Relaxed point defects in Bi2O2Te (I4/mmm)

Each is one defect in a periodic cell, named by the atoms that it adds and removes. Nearby atoms may have rearranged, and its site needn't be the most stable one. Unless it was free, the lattice is the bulk crystal's, which may come from another functional.

Sb in place of one Te atom (Bi24O24SbTe11, charge -1), loosely relaxed in r2SCAN:
60
Lattice="7.9773 -7.9773 0 9.9716 1.9943 -6.3951 9.9716 1.9943 6.3951" pbc="T T T"
Bi 15.987 -4.011 -4.467
Bi 11.924 0.062 -4.478
O 15.949 -5.974 -3.218
O 9.961 -3.996 -3.176
O 13.949 -3.992 -3.186
O 17.95 -3.991 -3.173
O 21.949 -3.994 -3.179
O 11.957 -2.001 -3.234
O 15.962 -1.989 -3.235
O 5.975 0.007 -3.174
O 9.98 0.001 -3.171
O 13.97 0 -3.181
O 17.956 -0.004 -3.177
O 11.971 1.999 -3.229
Bi 13.946 -5.987 -1.985
Bi 5.983 -1.997 -1.995
Bi 9.977 -2.013 -1.99
Bi 13.957 -1.998 -2.006
Bi 17.95 -1.998 -1.984
Bi 21.937 -2.005 -1.999
Bi 9.975 1.989 -1.957
Bi 13.966 1.985 -1.988
Bi 9.929 -6.032 -1.941
Bi 17.995 2.023 -1.932
Te 7.989 -4 0.009
Te 11.959 -4.014 -0.005
Te 15.959 -3.986 0.003
Te 19.929 -4.009 -0.015
Te 23.931 -3.974 -0.011
Te 3.996 -0.015 -0.011
Te 8 0.029 0.003
Te 11.972 -0.011 -0.01
Te 15.97 0.021 -0.001
Te 19.951 -0.003 -0.02
Bi 9.926 -6.001 1.923
Bi 17.94 -5.972 1.944
Bi 17.99 2.041 1.933
Bi 13.953 -5.965 1.974
Bi 5.985 -1.978 1.987
Bi 9.974 -1.989 1.976
Bi 13.959 -1.979 1.996
Bi 17.938 -1.971 1.98
Bi 21.931 -1.989 1.982
Bi 13.972 1.997 1.972
O 15.952 -5.985 3.214
O 9.96 -3.984 3.164
O 13.955 -3.987 3.17
O 17.945 -3.988 3.157
O 21.947 -3.991 3.159
O 11.96 -2 3.221
O 15.968 -1.99 3.222
O 5.973 0.008 3.166
O 9.972 0.003 3.157
O 13.977 0.008 3.171
O 17.965 0.01 3.162
O 11.971 1.988 3.205
Bi 15.989 -4.037 4.466
Bi 11.922 0.036 4.465
Te 13.961 -2.002 6.383
Sb 9.984 1.986 6.387

Sb in place of one Te atom (Bi24O24SbTe11, charge +1), relaxed in r2SCAN:
60
Lattice="7.9773 -7.9773 0 9.9716 1.9943 -6.3951 9.9716 1.9943 6.3951" pbc="T T T"
Bi 15.914 -4.031 -4.364
Bi 12.016 0.001 -4.392
O 15.928 -5.999 -3.156
O 11.986 -1.962 -3.222
O 15.955 -1.99 -3.173
O 9.976 0.015 -3.169
O 17.951 -0.007 -3.179
O 11.987 1.997 -3.151
O 13.895 -3.995 -3.106
O 17.948 -3.992 -3.122
O 22.008 -4.005 -3.104
O 13.978 -0.005 -3.132
Bi 10.01 -6.026 -2.045
Bi 13.932 -5.997 -1.96
Bi 5.94 -2.002 -2.022
Bi 10.001 -1.97 -2.014
Bi 17.945 -2.02 -1.978
Bi 21.959 -2.02 -1.987
Bi 9.978 1.99 -1.952
Bi 17.919 1.958 -2.023
Bi 13.974 -2.013 -1.938
Bi 13.981 1.977 -1.923
Sb 7.979 -7.476 0.002
Te 7.969 -4.409 -0.009
Te 11.923 -3.998 0.012
Te 15.935 -4.041 -0.018
Te 23.962 -3.953 -0.027
Te 3.979 -3.942 -0.006
Te 19.955 -3.898 0.007
Te 7.98 -0.223 -0.02
Te 3.98 -0.028 -0.001
Te 11.948 0.014 0.006
Te 15.991 0.029 -0.019
Te 19.949 0.34 0.016
Bi 13.927 -5.972 1.945
Bi 17.959 -5.978 1.938
Bi 13.967 -1.997 1.922
Bi 13.971 1.996 1.916
Bi 10.017 -6.009 2.031
Bi 5.941 -1.981 2.004
Bi 10.007 -1.961 2.003
Bi 17.948 -2.005 1.962
Bi 21.953 -1.995 1.975
Bi 17.926 1.975 2.007
O 15.93 -6.003 3.143
O 13.894 -3.985 3.088
O 17.952 -3.989 3.109
O 22.001 -3.995 3.095
O 13.971 0 3.119
O 11.986 1.986 3.141
O 9.981 -3.965 3.216
O 11.982 -1.974 3.207
O 15.953 -1.992 3.154
O 19.954 -1.968 3.167
O 5.959 -0.022 3.158
O 9.977 0.014 3.155
O 17.954 -0.001 3.169
O 15.927 1.963 3.226
Bi 15.914 -4.051 4.352
Bi 12.013 -0.024 4.382

Sb in place of one Te atom (Bi24O24SbTe11, charge +3), relaxed in r2SCAN:
60
Lattice="7.9773 -7.9773 0 9.9716 1.9943 -6.3951 9.9716 1.9943 6.3951" pbc="T T T"
Bi 11.977 -0.004 -4.308
Bi 15.906 -3.934 -4.221
O 9.991 -3.95 -3.194
O 15.92 -5.989 -3.058
O 17.955 -3.968 -3.061
O 21.993 -3.981 -3.134
O 7.957 -2.063 -3.123
O 11.957 -1.983 -3.132
O 15.938 -1.947 -3.098
O 5.894 -0.036 -3.084
O 13.956 -0.012 -3.1
O 11.957 1.999 -3.132
O 13.908 -3.98 -3.032
O 9.973 -0.003 -3.049
Bi 10.005 -5.963 -2.067
Bi 21.946 -1.97 -2.068
Bi 17.918 1.927 -2.15
Bi 5.917 -2.031 -1.99
Bi 13.942 1.952 -1.971
Bi 13.922 -6.001 -1.907
Bi 17.937 -5.974 -1.9
Bi 9.982 -1.989 -1.915
Bi 13.95 -1.985 -1.86
Bi 17.947 -1.987 -1.946
Te 7.922 -4.553 -0.001
Te 11.873 -4.055 0.009
Te 15.971 -3.959 0.001
Te 24.545 -3.973 0.002
Sb 27.553 -3.954 -0.001
Te 20.11 -3.829 0.02
Te 7.878 -0.174 -0.02
Te 3.666 -0.056 -0.019
Te 23.926 -0.072 -0.008
Te 11.963 0.045 0.001
Te 16.013 0.119 -0.015
Te 19.895 0.487 0.007
Bi 13.923 -5.985 1.91
Bi 17.941 -5.965 1.9
Bi 9.974 -1.978 1.92
Bi 13.939 -1.98 1.859
Bi 17.955 -1.971 1.943
Bi 5.922 -2.011 1.992
Bi 13.94 1.967 1.969
Bi 10.006 -5.949 2.065
Bi 21.951 -1.949 2.065
Bi 17.923 1.941 2.161
O 13.903 -3.979 3.03
O 9.968 -0.005 3.05
O 15.918 -5.994 3.062
O 17.958 -3.965 3.056
O 21.994 -3.972 3.129
O 7.96 -2.066 3.12
O 11.952 -1.998 3.13
O 15.942 -1.955 3.102
O 5.9 -0.027 3.087
O 13.946 -0.015 3.105
O 11.957 1.991 3.131
O 9.984 -3.952 3.194
Bi 15.907 -3.951 4.213
Bi 11.976 -0.026 4.311

Sb in place of one Te atom (Bi24O24SbTe11, charge +2, atomic moments summing to 0.6 μB), relaxed in r2SCAN:
60
Lattice="7.9773 -7.9773 0 9.9716 1.9943 -6.3951 9.9716 1.9943 6.3951" pbc="T T T"
Bi 12.01 0.003 -4.359
Bi 15.894 -4.004 -4.302
O 11.985 -1.969 -3.203
O 19.961 -1.963 -3.166
O 17.947 -0.019 -3.187
O 15.927 -6.003 -3.133
O 13.904 -3.99 -3.085
O 17.95 -3.986 -3.088
O 22.007 -3.995 -3.095
O 15.952 -1.984 -3.146
O 9.976 0.013 -3.148
O 13.978 -0.005 -3.106
O 11.989 1.995 -3.126
Bi 10.029 -6.001 -2.099
Bi 13.932 -6.003 -1.952
Bi 5.94 -2.005 -2.041
Bi 9.998 -1.97 -2.005
Bi 17.951 -2.01 -1.954
Bi 21.968 -1.998 -1.989
Bi 17.923 1.959 -2.04
Bi 13.966 -1.999 -1.91
Bi 9.972 1.99 -1.935
Bi 13.979 1.975 -1.919
Sb 7.978 -7.527 -0.004
Te 7.974 -4.508 -0.009
Te 4.021 -3.966 -0.002
Te 11.878 -4.032 0.009
Te 15.929 -4.042 -0.014
Te 20 -3.883 0.007
Te 24.08 -3.945 -0.01
Te 7.93 -0.228 -0.025
Te 3.868 -0.019 -0.009
Te 11.94 0 0
Te 16 0.034 -0.015
Te 19.965 0.353 0.013
Bi 13.925 -5.979 1.939
Bi 17.953 -5.975 1.923
Bi 13.961 -1.985 1.896
Bi 17.953 -1.998 1.94
Bi 13.973 1.991 1.908
Bi 5.944 -1.985 2.027
Bi 10.004 -1.96 1.995
Bi 21.965 -1.976 1.973
Bi 17.926 1.972 2.021
Bi 10.027 -5.985 2.085
O 15.929 -6.007 3.119
O 13.901 -3.983 3.066
O 17.953 -3.985 3.076
O 22.006 -3.986 3.083
O 15.951 -1.989 3.129
O 9.976 0.013 3.135
O 13.969 -0.002 3.095
O 11.987 1.987 3.115
O 11.981 -1.98 3.188
O 19.963 -1.963 3.154
O 5.95 -0.02 3.157
O 17.946 -0.016 3.175
O 15.917 1.964 3.23
Bi 15.897 -4.026 4.289
Bi 12.009 -0.018 4.349

Sb in place of one Te atom (Bi48O48SbTe23, atomic moments summing to 0.6 μB), relaxed in r2SCAN:
120
Lattice="11.966 7.9773 0 11.966 -7.9773 0 0 7.9773 -12.7902" pbc="T T T"
Te 7.99 3.967 -12.788
Te 11.965 4.004 -12.787
Te 15.943 3.975 -12.787
Sb 0.001 7.978 -12.789
Te 3.91 7.975 -12.789
Te 7.942 7.978 -12.788
Te 11.967 7.978 -12.788
Te 15.99 7.979 -12.787
Te 20.022 7.981 -12.787
Te 15.945 11.985 -12.788
Bi 10.006 1.983 -10.816
Bi 13.928 1.983 -10.821
Bi 1.959 5.996 -10.817
Bi 5.98 5.977 -10.8
Bi 9.968 5.984 -10.806
Bi 13.965 5.983 -10.805
Bi 17.951 5.975 -10.797
Bi 21.968 5.996 -10.822
Bi 5.98 9.98 -10.797
Bi 9.967 9.972 -10.804
Bi 13.963 9.971 -10.807
Bi 17.951 9.977 -10.8
O 11.964 -2.005 -9.563
O 9.977 0 -9.584
O 13.956 0 -9.584
O 7.972 1.994 -9.582
O 11.967 2.008 -9.561
O 15.958 1.993 -9.584
O 5.983 3.989 -9.591
O 9.979 4.011 -9.579
O 13.954 4.008 -9.581
O 17.95 3.989 -9.584
O 3.995 5.985 -9.581
O 7.97 5.983 -9.587
O 11.966 5.993 -9.591
O 15.963 5.981 -9.583
O 19.94 5.986 -9.584
O 5.982 7.978 -9.592
O 9.965 7.978 -9.585
O 13.967 7.977 -9.585
O 17.951 7.976 -9.592
O 7.97 9.975 -9.584
O 11.966 9.963 -9.591
O 15.962 9.974 -9.587
O 9.979 11.948 -9.583
O 13.953 11.942 -9.578
Bi 7.98 0.001 -8.365
Bi 15.952 0.001 -8.365
Bi 3.981 4.001 -8.363
Bi 7.983 3.98 -8.363
Bi 11.966 4.005 -8.354
Bi 15.946 3.977 -8.361
Bi 19.953 4.001 -8.362
Bi 7.968 7.979 -8.359
Bi 11.966 7.979 -8.371
Bi 15.964 7.979 -8.359
Bi 11.965 11.953 -8.354
Bi 11.966 0.003 -8.337
Te 9.973 -1.997 -6.393
Te 13.96 -1.995 -6.396
Te 5.985 2.003 -6.391
Te 9.972 1.994 -6.396
Te 13.958 1.995 -6.392
Te 17.95 2.001 -6.392
Te 5.982 5.976 -6.392
Te 9.974 5.983 -6.392
Te 13.962 5.984 -6.39
Te 17.948 5.976 -6.393
Te 9.972 9.972 -6.387
Te 13.961 9.975 -6.392
Bi 11.965 7.976 -4.45
Bi 11.966 -3.975 -4.433
Bi 7.968 -0.001 -4.427
Bi 11.965 -0.001 -4.415
Bi 15.963 0 -4.427
Bi 3.979 3.977 -4.424
Bi 7.985 4 -4.424
Bi 11.965 3.973 -4.433
Bi 15.948 3.998 -4.423
Bi 19.95 3.978 -4.423
Bi 7.979 7.977 -4.422
Bi 15.951 7.977 -4.421
O 9.979 -3.965 -3.209
O 13.953 -3.969 -3.205
O 7.97 -1.996 -3.199
O 11.967 -1.986 -3.196
O 15.962 -1.997 -3.202
O 5.981 0.001 -3.194
O 9.965 0.001 -3.202
O 13.967 0 -3.201
O 17.951 0 -3.195
O 3.992 1.992 -3.204
O 7.969 1.996 -3.202
O 11.966 1.984 -3.195
O 15.962 1.994 -3.199
O 19.937 1.992 -3.206
O 5.983 3.989 -3.203
O 9.978 3.97 -3.205
O 13.954 3.965 -3.209
O 17.95 3.989 -3.195
O 7.974 5.985 -3.204
O 11.965 5.969 -3.225
O 15.961 5.984 -3.206
O 9.976 7.977 -3.204
O 13.955 7.977 -3.203
O 11.968 9.983 -3.226
Bi 5.98 -2 -1.987
Bi 9.969 -1.993 -1.98
Bi 13.964 -1.994 -1.982
Bi 17.951 -2.002 -1.989
Bi 1.962 1.983 -1.965
Bi 5.979 2.004 -1.99
Bi 9.967 1.995 -1.982
Bi 13.963 1.994 -1.98
Bi 17.952 2.001 -1.986
Bi 21.972 1.983 -1.971
Bi 10.003 5.995 -1.966
Bi 13.925 5.996 -1.97
Te 7.989 4.001 0
Te 11.97 3.973 0
